Relaxed structures: amorphous In75Si14Sn11 oxide

A learned potential made each cell by melting and quenching, and DFT then relaxed it at 0 K.

A cell of the glass, with its volume free (In28O60Si5Sn4), relaxed in r2SCAN+rVV10:
97
Lattice="10.7763 0 0 0 10.7763 0 0 0 10.7763" pbc="T T T"
O 4.464 0.346 0.138
Sn 9.817 7.049 0.128
O 6.949 9.619 0.106
O 9.825 9.038 0.236
O 1.4 10.28 0.155
O 2.722 7.678 0.284
In 4.063 2.557 0.378
In 4.043 6.093 0.617
O 7.064 1.467 0.848
In 1.239 4.606 0.758
Si 7.147 3.1 1
O 8.057 6.972 1.018
O 5.661 3.821 1.135
In 0.817 1.295 1.245
O 5.534 7.344 1.335
In 8.558 10.499 1.261
O 10.43 5.684 1.443
In 5.459 9.485 1.561
In 2.014 9.086 1.733
O 0.461 3.152 2.027
O 3.216 2.499 2.318
O 2.861 5.533 2.346
O 7.948 3.384 2.393
In 7.114 6.204 2.599
O 3.815 9.693 2.647
O 1.092 7.59 2.811
O 1.379 0.085 2.882
O 9.336 0.799 2.894
In 9.804 4.205 3.005
O 6.974 10.181 3.047
O 5.538 1.856 3.432
In 3.65 0.788 3.469
In 4.563 3.712 3.518
Si 2.162 6.509 3.459
O 9.067 8.778 3.655
In 7.569 1.63 3.811
O 8.829 5.829 3.87
O 6.495 7.783 3.871
O 6.199 5.01 3.956
Si 7.515 9.02 4.099
O 3.205 7.437 4.32
In 10.604 10.568 4.298
O 1.109 5.668 4.439
In 10.283 7.21 4.544
O 9.11 3.275 4.868
O 3.894 5.018 4.979
In 5.136 6.724 5.168
O 0.465 8.893 5.335
O 3.622 2.215 5.373
O 2.942 10.592 5.38
O 1.025 1.609 5.482
In 7.731 4.743 5.68
O 7.499 9.26 5.722
O 9.403 0.716 5.803
O 6.817 1.259 5.757
Si 2.493 1.226 6.048
In 2.425 8.652 5.951
In 2.317 5.091 6.211
Sn 10.209 2.487 6.418
O 9.574 6.395 6.446
O 4.587 8.47 6.408
O 6.722 6.356 6.506
O 6.162 3.756 6.769
In 5.172 1.964 6.867
Sn 7.885 0.082 6.956
O 0.724 4.012 6.998
O 2.19 6.948 7.157
In 8.16 7.695 7.284
O 8.96 3.666 7.65
O 2.809 1.311 7.651
O 5.681 10.678 7.728
O 3.34 4.18 7.791
Si 5.148 9.087 7.788
O 8.987 9.527 7.99
O 10.687 1.576 8.245
In 10.199 5.389 8.188
O 1.445 9.568 8.303
In 5.303 4.515 8.444
O 6.459 8.355 8.371
O 7.886 1.225 8.655
In 1.83 3.093 8.702
O 3.992 9.061 8.922
In 2.194 7.736 9.063
O 5.138 2.452 9.158
O 8.634 6.676 9.204
In 10.495 10.246 9.282
Sn 9.257 2.557 9.436
In 2.852 0.018 9.476
O 0.524 6.565 9.606
O 5.288 6.073 9.683
In 6.235 0.661 9.807
O 0.065 3.887 9.763
In 6.766 7.441 10.224
O 2.164 1.902 10.362
O 7.957 3.673 10.482
O 3.028 4.429 10.58
O 9.815 1.023 10.749

A cell of the glass, with its volume free (In28O60Si5Sn4), relaxed in r2SCAN+rVV10:
97
Lattice="10.8777 0 0 0 10.8777 0 0 0 10.8777" pbc="T T T"
O 0.567 2.145 0.029
O 8.506 2.479 0.019
In 1.213 6.584 0.241
O 9.134 10.005 0.25
O 4.472 8.3 0.549
O 8.236 5.355 0.596
In 2.121 3.588 0.882
O 1.123 10.727 0.908
O 2.992 5.603 1.168
O 0.62 8.195 1.203
O 7.596 7.872 1.306
In 4.779 0.961 1.423
O 6.636 10.715 1.361
O 5.932 2.842 1.468
O 5.848 5.901 1.466
Si 7.443 6.245 1.686
O 3.015 2.001 1.918
In 0.292 1.445 2.064
In 5.657 8.942 2.173
In 8.642 9.919 2.337
O 0.65 3.484 2.359
In 1.884 9.443 2.417
O 3.875 10.176 2.73
O 9.359 0.887 2.906
In 4.267 5.815 2.89
Si 6.05 2.844 3.1
O 7.903 6.093 3.264
O 5.322 1.48 3.537
O 4.812 7.653 3.545
O 10.138 9.012 3.599
O 1.27 0.27 3.682
O 7.554 3.023 3.705
O 5.277 4.15 3.743
O 7.202 9.279 3.741
In 3.209 1.205 3.938
O 0.318 6.077 4.062
In 1.147 4.025 4.247
In 9.432 7.169 4.294
O 1.993 8.506 4.328
O 2.901 5.418 4.426
In 8.874 1.623 4.775
O 2.644 2.815 5.037
O 10.356 3.092 5.013
In 7.378 4.698 4.983
In 4.062 8.896 5.014
In 0.402 9.884 5.232
Sn 1.666 6.722 5.395
Si 7.338 9.409 5.386
O 3.861 0.052 5.582
O 7.474 0.152 5.69
In 4.185 4.067 5.716
O 9.015 5.703 5.892
O 8.602 8.476 5.873
O 5.81 5.533 5.957
O 5.971 8.777 6.035
O 10.186 0.476 6.303
O 8.139 3.04 6.385
O 3.307 7.42 6.422
O 0.971 4.954 6.594
O 5.269 2.508 6.705
Sn 9.96 4 6.739
O 0.421 7.764 6.686
O 1.785 10.067 6.821
Si 3.15 0.067 7.057
In 6.938 1.518 7.297
In 5.816 7.038 7.3
O 3.649 4.633 7.609
In 9.493 7.026 7.612
Si 10.11 0.866 7.89
O 2.878 1.395 7.92
O 4.088 9.904 7.895
In 2.247 8.259 8.019
O 10.553 2.464 8.062
O 8.568 0.675 8.396
O 7.596 7.158 8.425
In 1.843 4.669 8.527
O 9.725 4.973 8.473
In 4.54 3.002 8.639
O 4.752 7.617 8.925
O 0.165 0.076 8.968
O 6.295 2.001 9.334
O 2.338 6.567 9.371
O 10.089 7.969 9.527
O 6.612 9.772 9.62
O 5.448 4.699 9.711
O 2.833 3.145 9.846
O 2.1 9.333 9.763
Sn 4.618 9.479 9.775
In 2.044 1.013 9.871
In 10.047 3.468 10.029
In 8.003 8.273 10.114
In 7.619 0.622 10.39
O 4.019 0.385 10.471
O 0.718 4.759 10.465
In 4.418 6.294 10.502
Sn 0.161 9.513 10.465
In 6.92 3.814 10.776

A cell of the glass, with its volume free (In28O60Si5Sn4), relaxed in r2SCAN+rVV10:
97
Lattice="10.7107 0 0 0 10.7107 0 0 0 10.7107" pbc="T T T"
O 9.495 1.833 0.144
O 4.75 4.805 0.087
In 6.261 6.308 0.116
O 3.81 10 0.226
O 6.896 9.727 0.741
In 2.737 2.273 0.924
O 2.792 7.407 0.996
In 8.89 8.923 1.083
In 6.136 3.255 1.171
O 7.466 4.955 1.195
In 9.481 5.52 1.296
O 4.827 1.616 1.427
In 1.983 9.426 1.62
Si 9.23 1.66 1.717
Sn 5.2 10.352 1.732
In 3.703 5.61 1.895
O 5.486 6.944 2.022
O 9.385 0.071 2.08
O 2.004 0.762 2.301
O 2.73 3.799 2.298
O 0.552 5.669 2.297
O 7.784 2.206 2.369
O 8.93 7.404 2.466
O 10.271 2.557 2.656
O 3.762 9.377 2.807
O 5.469 4.335 2.996
In 6.979 5.83 3.228
O 0.666 8.913 3.255
O 8.847 4.941 3.504
O 6.169 10.184 3.478
In 1.081 4.126 3.611
In 10.532 7.075 3.776
In 4.7 7.905 3.882
O 3.52 6.09 4.027
In 10.156 10.456 3.996
Sn 8.898 3.086 4.148
In 2.812 0.975 4.183
O 6.799 7.646 4.282
In 6.575 1.232 4.401
O 4.654 1.917 4.493
In 4.205 3.932 4.679
O 8.771 1.193 4.827
O 2.204 2.917 4.898
O 7.131 3.224 5.149
O 0.879 5.798 5.054
O 0.823 0.574 5.274
O 8.779 9.422 5.291
O 10.367 3.54 5.383
Si 7.873 8.065 5.442
O 3.38 10.138 5.439
O 9.011 6.9 5.48
O 6.352 5.494 5.915
O 4.343 7.807 6.046
In 2.637 6.409 6.113
In 5.171 9.829 6.331
O 6.603 0.629 6.433
Si 6.928 4.114 6.519
In 10.053 5.364 6.509
O 3.526 4.572 6.571
In 1.663 9.849 6.587
In 0.987 2.431 6.662
O 6.874 8.413 6.726
O 1.251 7.83 6.758
In 8.726 0.219 6.915
O 8.365 4.18 7.292
In 5.61 6.77 7.385
O 5.783 3.471 7.473
O 2.243 0.965 7.577
O 0.788 4.414 7.825
O 10.504 9.987 7.797
O 10.005 1.887 7.978
O 9.713 6.557 8.234
O 3.805 6.26 8.39
O 4.977 10.432 8.365
In 6.095 1.694 8.48
In 3.92 4.124 8.711
In 0.335 8.151 8.719
O 7.814 0.509 8.821
O 7.092 6.119 8.779
O 8.35 8.624 8.853
O 2.402 9.109 8.864
Si 8.412 7.032 9.04
Sn 3.202 0.328 9.235
In 8.862 3.206 9.212
O 4.199 2.122 9.414
Si 0.959 4.867 9.414
In 6.616 9.559 9.409
In 10.525 0.477 9.572
O 1.369 6.466 9.558
O 5.338 7.878 9.685
Sn 3.3 7.581 9.817
O 6.976 2.948 9.962
O 2.178 3.962 9.999
O 10.226 4.551 10.177
O 1.671 1.013 10.34
O 8.583 6.989 10.674
O 10.702 9.276 10.666

A cell of the glass, with its volume free (In28O62Si5Sn5), relaxed in r2SCAN+rVV10:
100
Lattice="10.7998 0 0 0 10.7998 0 0 0 10.7998" pbc="T T T"
In 9.528 9.404 0.043
In 9.094 5.836 0.146
O 0.128 7.527 0.239
O 8.413 0.394 0.34
O 8.156 7.797 0.422
O 4.844 3.829 0.544
O 2.928 9.507 0.624
O 6.995 5.419 0.738
O 10.608 1.798 1.025
In 1.403 0.2 1.197
In 6.465 0.679 1.215
O 2.67 1.984 1.203
In 1.038 3.415 1.309
In 3.646 5.46 1.318
O 5.671 9.437 1.306
Sn 6.393 7.54 1.45
O 7.587 2.466 1.895
O 10.462 9.907 1.864
O 1.645 5.243 1.976
O 9.639 5.621 2.176
In 0.438 6.961 2.193
O 4.588 7.118 2.295
In 9.373 0.951 2.492
O 4.813 0.76 2.648
In 3.942 9.473 2.627
O 2.105 7.84 3.047
O 7.584 10.716 3.03
In 3.966 2.561 3.124
O 3.992 4.586 3.243
O 7.442 7.67 3.202
O 2.122 10.525 3.267
O 1.345 2.657 3.378
Si 7.449 3.085 3.413
O 7.331 4.673 3.529
Sn 8.576 6.131 3.87
O 10.047 7.788 3.91
O 8.849 2.437 4.128
O 6.099 2.511 4.119
In 3.256 6.403 4.075
In 8.6 9.305 4.154
In 0.909 9.071 4.42
O 10.322 10.762 4.417
In 6.082 0.466 4.533
O 4.701 9.704 4.619
In 0.409 3.812 4.742
In 1.586 1.068 4.795
O 9.877 5.221 5.099
O 2.027 5.075 5.333
O 4.791 7.04 5.322
O 3.448 2.247 5.378
O 2.147 7.895 5.677
O 7.772 10.463 5.733
O 7.561 6.522 5.752
In 9.118 1.606 6.149
O 0.359 2.176 6.103
Si 5.995 6.357 6.17
O 5.642 4.77 6.331
In 3.643 4.133 6.366
In 3.867 8.841 6.36
O 2.449 10.744 6.394
O 6.023 1.509 6.709
O 10.082 7.28 6.698
O 8.321 3.483 6.948
In 1.327 6.384 6.927
O 10.744 9.863 6.965
Sn 4.005 1.101 7.139
In 9.088 5.388 7.085
O 4.944 10.147 7.518
O 3.189 5.752 7.626
O 5.817 7.19 7.603
Si 10.355 8.5 7.738
In 7.052 10.657 7.721
In 6.444 3.346 7.768
O 0.326 4.75 7.908
O 4.251 2.943 8.045
In 0.965 0.438 8.142
O 8.686 1.034 8.149
O 0.883 7.819 8.455
O 3.439 8.457 8.792
O 9.162 8.78 8.786
O 2.871 0.849 8.856
O 0.127 2.22 8.911
O 8.407 5.943 8.96
Sn 4.319 6.554 9.016
In 7.319 7.676 9.121
Si 0.541 3.781 9.201
O 5.619 4.971 9.199
O 6.737 9.616 9.408
O 7.191 3.173 9.902
In 9.05 2.036 10.024
O 1.96 3.792 10.001
In 4.723 9.752 9.988
O 0.701 10.117 10.01
In 3.633 2.372 10.139
Sn 1.831 8.282 10.16
O 5.2 0.973 10.356
O 10.203 4.112 10.392
O 5.526 7.446 10.358
O 2.885 6.504 10.476
Si 6.242 4.333 10.591
